Relaxed structures from a DFT study of the reaction C5H13O2Si* + H2 → C5H14O2Si + H* at a full inhibitor layer of trimethoxy(propyl)silane (bound by Si(nPr)(OMe)3 → SiC5H13O2* + CH3O*; 1.7 per nm²) on bare TiN(100)

They can include metastable forms and reference structures, such as a clean host or a free molecule. Learned potentials proposed many of the starting structures, and made any amorphous part.

A slab (C18H48N80O9Si3Ti80), relaxed in r2SCAN+rVV10 with the first 80 atoms held:
238
Lattice="13.3585 0 0 0 13.3585 0 0 0 27.5" pbc="T T F"
N 0 0 6
N 6.679 0 6
Ti 4.676 0.668 6
Ti 11.355 0.668 6
N 2.672 1.336 6
N 9.351 1.336 6
Ti 0.668 2.004 6
Ti 7.347 2.004 6
N 5.343 2.672 6
N 12.023 2.672 6
Ti 3.34 3.34 6
Ti 10.019 3.34 6
N 1.336 4.008 6
N 8.015 4.008 6
Ti 6.011 4.676 6
Ti 12.691 4.676 6
N 4.008 5.343 6
N 10.687 5.343 6
Ti 2.004 6.011 6
Ti 8.683 6.011 6
N 0 6.679 6
N 6.679 6.679 6
Ti 4.676 7.347 6
Ti 11.355 7.347 6
N 2.672 8.015 6
N 9.351 8.015 6
Ti 0.668 8.683 6
Ti 7.347 8.683 6
N 5.343 9.351 6
N 12.023 9.351 6
Ti 3.34 10.019 6
Ti 10.019 10.019 6
N 1.336 10.687 6
N 8.015 10.687 6
Ti 6.011 11.355 6
Ti 12.691 11.355 6
N 4.008 12.023 6
N 10.687 12.023 6
Ti 2.004 12.691 6
Ti 8.683 12.691 6
Ti 0 0 8.112
Ti 6.679 0 8.112
N 4.676 0.668 8.112
N 11.355 0.668 8.112
Ti 2.672 1.336 8.112
Ti 9.351 1.336 8.112
N 0.668 2.004 8.112
N 7.347 2.004 8.112
Ti 5.343 2.672 8.112
Ti 12.023 2.672 8.112
N 3.34 3.34 8.112
N 10.019 3.34 8.112
Ti 1.336 4.008 8.112
Ti 8.015 4.008 8.112
N 6.011 4.676 8.112
N 12.691 4.676 8.112
Ti 4.008 5.343 8.112
Ti 10.687 5.343 8.112
N 2.004 6.011 8.112
N 8.683 6.011 8.112
Ti 0 6.679 8.112
Ti 6.679 6.679 8.112
N 4.676 7.347 8.112
N 11.355 7.347 8.112
Ti 2.672 8.015 8.112
Ti 9.351 8.015 8.112
N 0.668 8.683 8.112
N 7.347 8.683 8.112
Ti 5.343 9.351 8.112
Ti 12.023 9.351 8.112
N 3.34 10.019 8.112
N 10.019 10.019 8.112
Ti 1.336 10.687 8.112
Ti 8.015 10.687 8.112
N 6.011 11.355 8.112
N 12.691 11.355 8.112
Ti 4.008 12.023 8.112
Ti 10.687 12.023 8.112
N 2.004 12.691 8.112
N 8.683 12.691 8.112
Ti 3.346 10.001 10.126
N 6.682 -0.001 10.24
Ti 11.344 0.643 10.202
Ti 4.659 0.689 10.233
N 9.346 1.335 10.229
Ti 0.697 1.996 10.196
Ti 7.338 1.993 10.197
N 5.344 2.671 10.246
N 12.036 2.664 10.233
Ti 3.346 3.331 10.219
Ti 10.017 3.332 10.226
N 1.336 4.013 10.231
N 8 4 10.234
Ti 5.972 4.669 10.211
Ti 12.689 4.696 10.221
N 10.689 5.35 10.234
Ti 2.023 6.03 10.245
Ti 8.69 6.003 10.219
N 0.005 6.676 10.243
N 6.671 6.677 10.229
Ti 4.652 7.354 10.223
Ti 11.365 7.355 10.182
N 9.352 8.02 10.24
Ti 7.326 8.691 10.225
N 12.027 9.346 10.241
N 5.332 9.354 10.249
Ti 10.047 10.035 10.207
N 1.345 10.688 10.246
N 8.021 10.687 10.229
Ti 12.674 11.341 10.227
Ti 6.003 11.363 10.239
N 4.004 12.015 10.241
Ti 2.021 12.71 10.206
Ti 8.707 12.689 10.211
N 0.003 13.356 10.229
N 2.67 1.341 10.264
N 4.002 5.345 10.264
N 2.67 8.027 10.257
Ti 0.665 8.668 10.252
N 10.692 12.022 10.259
Ti 9.454 1.316 12.219
Ti 12.042 2.684 12.207
Ti 1.351 4.009 12.217
Ti 8.037 4.091 12.209
Ti 10.658 5.249 12.214
Ti 6.663 6.661 12.211
Ti 9.242 8.025 12.216
Ti 1.296 10.714 12.227
Ti 8.044 10.699 12.21
Ti 4.008 12.1 12.222
Ti 13.346 13.352 12.212
N 0.649 2.008 12.325
Ti 5.211 2.713 12.284
N 3.322 3.343 12.334
N 6.027 4.669 12.314
Ti 0.077 6.63 12.283
N 4.678 7.367 12.321
Ti 2.626 7.917 12.319
Ti 5.483 9.342 12.306
Ti 12.062 9.47 12.286
N 10.014 10.002 12.325
N 1.998 12.697 12.33
N 8.691 12.693 12.328
Ti 6.672 13.231 12.267
N 4.668 0.663 12.358
N 11.369 0.682 12.356
N 10.021 3.329 12.4
N 12.684 4.658 12.376
N 1.999 5.997 12.416
N 8.673 6.007 12.392
N 0.663 8.689 12.363
N 7.359 8.68 12.41
N 6.015 11.347 12.391
N 12.719 11.368 12.388
Ti 2.621 1.314 12.508
Ti 4.017 5.374 12.479
Ti 10.679 12.012 12.505
N 7.391 2.017 12.67
N 11.282 7.311 12.694
N 3.306 10.123 12.861
Si 7.073 1.826 14.323
Si 11.587 7.489 14.349
O 2.539 1.451 14.406
O 4.229 5.409 14.389
O 10.602 11.937 14.404
O 6.772 0.184 14.491
H 9.696 0.843 14.536
O 11.931 9.111 14.48
Si 3.534 9.714 14.482
O 5.642 2.616 14.565
O 13.032 6.698 14.638
H 5.767 6.771 14.607
O 2.719 8.267 14.584
O 5.176 9.402 14.563
H 2.077 3.423 14.813
H 9.184 5.522 14.847
H 9.521 10.263 14.936
H 1.202 11.418 14.882
H 0.728 2.266 14.985
H 12.6 4.698 15.025
H 6.181 5.079 14.985
C 5.372 5.826 15.037
H 8.627 11.808 14.998
H 2.435 12.642 14.95
H 4.779 0.005 15.056
C 1.815 2.391 15.122
H 11.155 2.792 15.11
H 8.747 3.335 15.167
C 9.614 11.339 15.167
H 5.787 11.895 15.153
H 7.056 9.692 15.314
C 5.765 12.969 15.324
C 13.168 5.53 15.448
H 12.427 10.831 15.439
C 9.587 1.365 15.499
C 8.405 2.348 15.504
H 0.864 5.257 15.465
H 2.736 6.447 15.507
H 9.533 7.928 15.474
C 1.969 11.85 15.539
H 0.278 9.507 15.576
C 12.573 9.759 15.571
H 4.26 3.624 15.669
C 10.304 7.164 15.663
C 6.08 9.339 15.655
H 11.725 1.259 15.793
C 10.925 2.001 15.834
C 4.945 2.79 15.804
C 9.623 5.805 15.812
C 2.576 7.49 15.773
C 3.007 10.786 15.919
H 4.381 1.891 16.045
H 6.176 8.31 16.007
H 10.357 5.033 16.061
H 5.179 6.03 16.105
H 9.373 0.545 16.189
H 2.027 2.32 16.2
H 1.579 7.645 16.189
H 9.837 11.426 16.243
H 3.864 11.274 16.395
H 0.555 13.227 16.433
H 5.978 13.179 16.378
H 8.031 2.491 16.524
H 12.83 5.733 16.468
H 3.328 7.78 16.515
H 12.118 9.446 16.517
H 5.737 9.968 16.481
H 5.659 3.021 16.6
H 7.773 6.585 16.614
H 10.754 7.459 16.623
H 2.588 10.119 16.686
C 1.282 12.474 16.744
H 10.918 2.455 16.83
C 8.53 5.84 16.874
H 8.026 4.877 16.972
H 0.759 11.721 17.342
H 2.013 12.964 17.394
H 8.941 6.11 17.85

A molecule (C5H14O2Si), relaxed in r2SCAN+rVV10:
22
C5H14O2Si
Si 0.584 -0.609 -0.335
C -2.013 1.518 -1.033
C -2.083 0.006 -1.215
C -1.262 -0.768 -0.175
H -2.621 2.035 -1.776
H -2.382 1.805 -0.045
H -0.988 1.884 -1.123
H -3.127 -0.314 -1.163
H -1.739 -0.255 -2.222
H -1.564 -0.476 0.838
H -1.475 -1.84 -0.245
C 2.603 -1.923 0.832
O 1.204 -1.731 0.69
H 3.043 -2.305 -0.095
H 2.767 -2.653 1.624
H 3.11 -0.991 1.099
C 0.966 1.511 1.266
O 1.181 0.881 0.013
H 1.577 2.413 1.301
H -0.083 1.795 1.39
H 1.253 0.86 2.098
H 1.049 -0.844 -1.725

A slab (C13H36N80O7Si2Ti80), relaxed in r2SCAN+rVV10 with the first 80 atoms held:
218
Lattice="13.3585 0 0 0 13.3585 0 0 0 27.5" pbc="T T F"
N 0 0 6
N 6.679 0 6
Ti 4.676 0.668 6
Ti 11.355 0.668 6
N 2.672 1.336 6
N 9.351 1.336 6
Ti 0.668 2.004 6
Ti 7.347 2.004 6
N 5.343 2.672 6
N 12.023 2.672 6
Ti 3.34 3.34 6
Ti 10.019 3.34 6
N 1.336 4.008 6
N 8.015 4.008 6
Ti 6.011 4.676 6
Ti 12.691 4.676 6
N 4.008 5.343 6
N 10.687 5.343 6
Ti 2.004 6.011 6
Ti 8.683 6.011 6
N 0 6.679 6
N 6.679 6.679 6
Ti 4.676 7.347 6
Ti 11.355 7.347 6
N 2.672 8.015 6
N 9.351 8.015 6
Ti 0.668 8.683 6
Ti 7.347 8.683 6
N 5.343 9.351 6
N 12.023 9.351 6
Ti 3.34 10.019 6
Ti 10.019 10.019 6
N 1.336 10.687 6
N 8.015 10.687 6
Ti 6.011 11.355 6
Ti 12.691 11.355 6
N 4.008 12.023 6
N 10.687 12.023 6
Ti 2.004 12.691 6
Ti 8.683 12.691 6
Ti 0 0 8.112
Ti 6.679 0 8.112
N 4.676 0.668 8.112
N 11.355 0.668 8.112
Ti 2.672 1.336 8.112
Ti 9.351 1.336 8.112
N 0.668 2.004 8.112
N 7.347 2.004 8.112
Ti 5.343 2.672 8.112
Ti 12.023 2.672 8.112
N 3.34 3.34 8.112
N 10.019 3.34 8.112
Ti 1.336 4.008 8.112
Ti 8.015 4.008 8.112
N 6.011 4.676 8.112
N 12.691 4.676 8.112
Ti 4.008 5.343 8.112
Ti 10.687 5.343 8.112
N 2.004 6.011 8.112
N 8.683 6.011 8.112
Ti 0 6.679 8.112
Ti 6.679 6.679 8.112
N 4.676 7.347 8.112
N 11.355 7.347 8.112
Ti 2.672 8.015 8.112
Ti 9.351 8.015 8.112
N 0.668 8.683 8.112
N 7.347 8.683 8.112
Ti 5.343 9.351 8.112
Ti 12.023 9.351 8.112
N 3.34 10.019 8.112
N 10.019 10.019 8.112
Ti 1.336 10.687 8.112
Ti 8.015 10.687 8.112
N 6.011 11.355 8.112
N 12.691 11.355 8.112
Ti 4.008 12.023 8.112
Ti 10.687 12.023 8.112
N 2.004 12.691 8.112
N 8.683 12.691 8.112
Ti 11.355 7.346 10.118
N 6.684 0.004 10.242
Ti 11.345 0.649 10.21
Ti 4.654 0.695 10.233
N 9.35 1.339 10.233
Ti 0.698 1.994 10.203
Ti 7.342 1.998 10.207
N 5.344 2.674 10.247
N 12.036 2.664 10.237
Ti 3.344 3.331 10.223
Ti 10.021 3.343 10.233
N 1.334 4.01 10.234
N 8.003 4.004 10.239
Ti 5.975 4.67 10.216
Ti 12.682 4.684 10.216
N 10.691 5.352 10.235
Ti 2.026 6.02 10.232
Ti 8.697 6.005 10.227
N 6.676 6.677 10.234
N 13.357 6.676 10.234
Ti 4.655 7.352 10.221
N 2.671 8.018 10.236
N 9.359 8.02 10.243
Ti 0.675 8.673 10.236
Ti 7.341 8.687 10.231
N 12.02 9.339 10.234
N 5.342 9.353 10.249
Ti 3.342 10.004 10.185
Ti 10.033 10.038 10.204
N 1.336 10.692 10.233
N 8.021 10.686 10.23
Ti 12.669 11.349 10.218
Ti 6.013 11.365 10.235
N 4.007 12.02 10.236
Ti 2.017 12.708 10.211
Ti 8.711 12.687 10.213
N 0.001 13.355 10.232
N 2.668 1.341 10.267
N 4.003 5.343 10.264
N 10.69 12.023 10.26
Ti 9.459 1.312 12.223
Ti 12.045 2.694 12.216
Ti 1.347 4.019 12.223
Ti 8.049 4.104 12.219
Ti 10.681 5.283 12.231
Ti 0.025 6.657 12.222
Ti 6.668 6.666 12.217
Ti 9.273 8.02 12.233
Ti 12.035 9.403 12.22
Ti 1.257 10.707 12.211
Ti 8.049 10.698 12.215
Ti 4.012 12.113 12.21
Ti 13.342 13.354 12.22
N 0.649 2.004 12.334
Ti 5.209 2.717 12.288
N 3.316 3.346 12.345
N 6.025 4.678 12.328
N 4.683 7.364 12.314
Ti 2.622 7.902 12.281
Ti 5.488 9.35 12.294
N 10.025 9.993 12.344
N 1.994 12.68 12.349
N 8.695 12.696 12.33
Ti 6.678 13.238 12.27
N 4.67 0.668 12.358
N 11.37 0.679 12.361
N 10.029 3.339 12.396
N 12.688 4.672 12.394
N 1.977 6.001 12.391
N 8.688 6.015 12.41
N 0.65 8.68 12.381
N 7.369 8.681 12.416
N 12.698 11.347 12.366
N 6.018 11.353 12.38
Ti 2.617 1.314 12.53
Ti 4.015 5.371 12.496
Ti 10.691 11.996 12.521
N 7.396 2.023 12.658
N 3.318 10.067 12.689
N 11.352 7.344 12.753
H 11.325 7.373 13.785
Si 7.083 1.852 14.316
Si 3.429 9.745 14.349
O 2.542 1.41 14.421
O 4.146 5.45 14.395
O 10.608 11.912 14.409
O 6.791 0.209 14.5
H 9.749 0.943 14.534
O 5.643 2.631 14.549
O 2.762 8.232 14.494
H 0.751 10.578 14.502
O 5.073 9.572 14.573
H 5.62 6.866 14.666
H 2.006 3.354 14.898
H 0.71 2.141 15.041
H 9.614 10.214 15.033
H 8.63 11.701 14.976
H 4.796 0.074 15.065
H 8.741 3.406 15.126
H 6.084 5.195 15.071
C 5.248 5.914 15.089
H 5.761 11.936 15.147
H 0.903 13.037 15.081
C 1.79 2.303 15.174
H 11.168 2.909 15.188
C 9.641 11.306 15.193
H 3 11.955 15.217
H 0.949 7.64 15.275
C 5.77 13.01 15.33
C 9.605 1.451 15.502
C 8.411 2.42 15.483
H 2.331 6.524 15.508
C 2.017 7.568 15.507
H 6.778 8.947 15.508
C 1.118 10.934 15.481
C 2.659 10.958 15.529
H 4.237 3.641 15.621
H 12.753 12.241 15.598
C 4.935 2.824 15.781
C 5.771 9.27 15.776
C 0.475 12.286 15.753
H 11.735 1.372 15.865
C 10.923 2.101 15.887
H 4.388 1.921 16.041
H 4.998 6.109 16.145
H 9.379 0.619 16.174
H 2.016 2.201 16.245
H 0.742 10.179 16.177
H 5.275 8.468 16.327
H 9.836 11.479 16.262
H 5.837 10.159 16.409
H 5.989 13.206 16.384
H 8.035 2.582 16.499
H 2.204 8.023 16.483
H 5.642 3.087 16.573
H 3.016 10.829 16.558
H 0.679 12.618 16.775
H 10.875 2.538 16.888
